Relaxed structures: F-43m ZnTe(110) on P4/nmm BaHI(001)

5 cells of ZnTe(110) on 6 of BaHI(001), with [1-11] along [120]; the film is strained by +4.0% and −2.0% in the plane and −1.3% along its normal. The learned potential PET-MAD placed the film on the substrate, for up to three pairs of terminations. DFT then relaxed up to 6 Å on each side of the interface, with the rest of the substrate held and the rest of the film rigid, and the same atoms of each slab alone.

The interface (36 Ba, 36 H, 36 I, 45 Te and 45 Zn atoms), relaxed in r2SCAN+rVV10:
198
Lattice="4.7147 9.4294 0 -9.4294 9.4294 0 0 0 56" pbc="T T F"
I -2.358 4.715 7.351
I 2.357 4.715 7.351
I -7.072 9.429 7.351
I -2.358 9.429 7.351
I 2.357 9.429 7.351
I -2.358 14.144 7.351
Ba 0 2.358 8.762
Ba -4.715 7.073 8.762
Ba 0 7.073 8.762
Ba -4.715 11.787 8.762
Ba 0 11.787 8.762
Ba -4.715 16.502 8.762
H 0 -0.001 10.061
H -4.715 4.714 10.061
H 0 4.714 10.061
H -2.363 7.069 10.062
H 2.351 7.069 10.062
H -4.715 9.429 10.061
H 0 9.429 10.061
H -7.078 11.784 10.062
H -2.364 11.784 10.062
H 2.351 11.784 10.062
H -4.715 14.143 10.061
H -2.364 16.499 10.062
Ba -2.362 4.716 11.386
Ba 2.352 4.716 11.386
Ba -7.077 9.431 11.386
Ba -2.362 9.431 11.386
Ba 2.353 9.431 11.386
Ba -2.362 14.146 11.386
I 0 2.357 12.655
I -4.715 7.072 12.655
I 0 7.072 12.655
I -4.715 11.787 12.655
I 0 11.787 12.655
I -4.715 16.501 12.655
I -2.357 4.715 15.098
I 2.357 4.715 15.098
I -7.072 9.429 15.098
I -2.357 9.429 15.098
I 2.357 9.429 15.098
I -2.357 14.144 15.098
Ba 0 2.357 16.395
Ba -4.715 7.072 16.395
Ba 0 7.072 16.395
Ba -4.715 11.787 16.395
Ba 0 11.787 16.395
Ba -4.715 16.501 16.395
H 0 0 17.726
H -2.357 2.357 17.726
H -4.715 4.715 17.726
H 0 4.715 17.726
H -7.072 7.072 17.726
H -2.357 7.072 17.726
H 2.357 7.072 17.726
H -4.715 9.429 17.726
H 0 9.429 17.726
H -7.072 11.787 17.726
H -2.357 11.787 17.726
H -4.715 14.144 17.726
Ba -2.357 4.715 19.058
Ba 2.357 4.715 19.058
Ba -7.072 9.429 19.058
Ba -2.357 9.429 19.058
Ba 2.357 9.429 19.058
Ba -2.357 14.144 19.058
I 0 2.357 20.355
I -4.715 7.072 20.355
I 0 7.072 20.355
I -4.715 11.787 20.355
I 0 11.787 20.355
I -4.715 16.501 20.355
I -2.357 4.715 22.797
I 2.357 4.715 22.797
I -7.072 9.429 22.797
I -2.357 9.429 22.797
I 2.357 9.429 22.797
I -2.357 14.144 22.797
Ba -4.713 16.502 24.042
Ba -0.016 2.355 24.093
Ba -4.727 7.069 24.068
Ba 0.013 7.076 24.076
Ba -4.707 11.788 24.096
Ba 0.003 11.788 24.06
H 0 4.733 25.36
H -2.36 7.07 25.369
H 2.396 7.084 25.407
H -4.722 9.405 25.353
H 0.027 9.439 25.399
H 4.691 9.391 25.416
H -7.084 11.785 25.37
H -2.317 11.802 25.392
H 2.316 11.775 25.402
H -0.019 14.14 25.411
H -4.691 14.182 25.405
H -2.385 16.489 25.41
Ba -2.335 9.425 26.643
Ba -2.379 4.728 26.666
Ba -7.095 9.416 26.671
Ba -2.349 14.15 26.746
Ba -7.051 14.158 26.659
Ba 2.35 9.416 26.758
I -0.03 2.426 27.894
I -4.707 11.72 27.866
I 0.012 7.031 27.992
I -4.707 7.141 28.01
I -0.005 11.775 28.17
I -4.697 16.479 28.26
Te 1.558 9.089 31.309
Te -1.335 14.726 31.344
Te -2.251 7.183 31.355
Te -5.099 12.901 31.45
Te 0.636 1.482 31.46
Zn -4.715 7.379 32.037
Zn -0.906 9.268 32.026
Zn 2.873 11.152 32.083
Zn -3.773 14.993 32.081
Zn -7.548 13.034 32.156
Zn 2.172 7.824 33.534
Zn -0.68 13.452 33.54
Te -2.782 3.554 33.648
Zn -1.625 5.939 33.575
Te -1.827 11.071 33.644
Zn -4.429 11.569 33.593
Te 0.974 5.464 33.682
Te -5.589 9.189 33.672
Zn -8.181 9.685 33.664
Te -4.667 16.768 33.708
Te 1.481 9.18 35.744
Te -1.344 14.826 35.747
Te 0.529 1.66 35.795
Zn -2.077 2.13 35.781
Zn 1.713 4.024 35.791
Te -2.292 7.298 35.769
Zn -4.889 7.771 35.795
Zn -1.118 9.67 35.785
Te -5.12 12.947 35.773
Zn -3.944 15.312 35.8
Te -2.769 3.537 37.902
Te 1.002 5.423 37.902
Zn -1.594 5.902 37.902
Zn 2.178 7.788 37.902
Te -5.598 9.195 37.902
Zn -8.194 9.674 37.902
Te -1.826 11.081 37.902
Zn -4.423 11.56 37.902
Zn -0.651 13.445 37.902
Te -4.655 16.738 37.902
Te 0.531 1.651 40.026
Zn -2.065 2.13 40.027
Zn 1.707 4.016 40.027
Te -2.298 7.309 40.026
Zn -4.894 7.788 40.027
Te 1.474 9.195 40.026
Zn -1.122 9.674 40.027
Te -5.127 12.966 40.026
Te -1.355 14.852 40.026
Zn -3.951 15.331 40.027
Te -2.769 3.537 42.151
Te 1.002 5.423 42.151
Zn -1.594 5.902 42.151
Zn 2.178 7.788 42.151
Te -5.598 9.195 42.151
Zn -8.194 9.674 42.151
Te -1.826 11.081 42.151
Zn -4.423 11.56 42.151
Zn -0.651 13.445 42.151
Te -4.655 16.738 42.151
Zn -2.058 2.12 44.247
Zn 1.714 4.006 44.247
Zn -4.887 7.778 44.247
Zn -1.115 9.664 44.247
Zn -3.944 15.321 44.247
Te 0.539 1.639 44.284
Te -2.289 7.297 44.284
Te 1.482 9.183 44.284
Te -5.118 12.954 44.284
Te -1.346 14.84 44.284
Te -2.772 3.544 46.37
Te 1 5.43 46.37
Te -5.601 9.202 46.37
Te -1.829 11.088 46.37
Te -4.658 16.745 46.37
Zn -1.598 5.914 46.465
Zn 2.174 7.8 46.465
Zn -8.198 9.685 46.465
Zn -4.426 11.571 46.465
Zn -0.655 13.457 46.465
Zn -4.683 7.37 47.942
Zn -0.911 9.256 47.942
Zn 2.861 11.142 47.942
Zn -7.511 13.028 47.942
Zn -3.74 14.914 47.942
Te 0.599 1.524 48.68
Te -2.23 7.182 48.68
Te 1.542 9.068 48.68
Te -5.059 12.839 48.68
Te -1.287 14.725 48.68

The strained slab of F-43m ZnTe(110) alone (45 Te and 45 Zn atoms), relaxed in r2SCAN+rVV10:
90
Lattice="4.7147 9.4294 0 -9.4294 9.4294 0 0 0 30.72" pbc="T T F"
Te 0.598 1.529 6.711
Te -2.232 7.185 6.708
Te 1.54 9.069 6.708
Te -5.058 12.841 6.705
Te -1.289 14.729 6.708
Zn -4.683 7.372 7.445
Zn -0.911 9.257 7.446
Zn 2.862 11.141 7.448
Zn -7.51 13.03 7.446
Zn -3.739 14.915 7.446
Zn -1.598 5.919 8.924
Zn 2.174 7.805 8.923
Zn -8.199 9.689 8.924
Zn -4.426 11.575 8.923
Zn -0.656 13.461 8.923
Te -2.773 3.55 9.018
Te 1 5.435 9.018
Te -5.601 9.207 9.017
Te -1.828 11.092 9.018
Te -4.659 16.75 9.018
Te 0.538 1.643 11.101
Zn -2.059 2.125 11.141
Zn 1.712 4.012 11.141
Te -2.291 7.302 11.103
Zn -4.888 7.783 11.141
Te 1.48 9.188 11.102
Zn -1.116 9.669 11.141
Te -5.12 12.96 11.102
Te -1.349 14.845 11.102
Zn -3.946 15.327 11.141
Te -2.772 3.545 13.237
Te 1 5.431 13.237
Zn -1.596 5.91 13.237
Zn 2.175 7.796 13.237
Te -5.601 9.203 13.237
Zn -8.197 9.682 13.237
Te -1.829 11.089 13.237
Zn -4.425 11.568 13.237
Zn -0.654 13.454 13.237
Te -4.658 16.746 13.237
Te 0.528 1.659 15.361
Zn -2.068 2.138 15.362
Zn 1.704 4.024 15.362
Te -2.301 7.317 15.361
Zn -4.897 7.796 15.362
Te 1.471 9.203 15.361
Zn -1.125 9.682 15.362
Te -5.129 12.975 15.361
Te -1.358 14.86 15.361
Zn -3.954 15.34 15.362
Te -2.772 3.545 17.486
Te 1 5.431 17.486
Zn -1.596 5.91 17.486
Zn 2.175 7.796 17.486
Te -5.601 9.203 17.486
Zn -8.197 9.682 17.486
Te -1.829 11.089 17.486
Zn -4.425 11.568 17.486
Zn -0.654 13.454 17.486
Te -4.658 16.746 17.486
Te 0.537 1.647 19.619
Zn -2.061 2.128 19.582
Zn 1.711 4.014 19.582
Te -2.292 7.305 19.619
Zn -4.889 7.786 19.582
Te 1.48 9.191 19.619
Zn -1.118 9.672 19.582
Te -5.121 12.963 19.619
Te -1.349 14.849 19.619
Zn -3.946 15.329 19.582
Te -2.775 3.552 21.705
Te 0.997 5.438 21.705
Te -5.604 9.21 21.705
Te -1.832 11.096 21.705
Te -4.661 16.753 21.705
Zn -1.6 5.922 21.8
Zn 2.171 7.808 21.8
Zn -8.201 9.694 21.8
Zn -4.429 11.58 21.8
Zn -0.657 13.465 21.8
Zn -4.685 7.378 23.277
Zn -0.914 9.264 23.277
Zn 2.858 11.15 23.277
Zn -7.514 13.036 23.277
Zn -3.742 14.922 23.277
Te 0.596 1.532 24.015
Te -2.233 7.19 24.015
Te 1.539 9.076 24.015
Te -5.061 12.848 24.015
Te -1.29 14.734 24.015
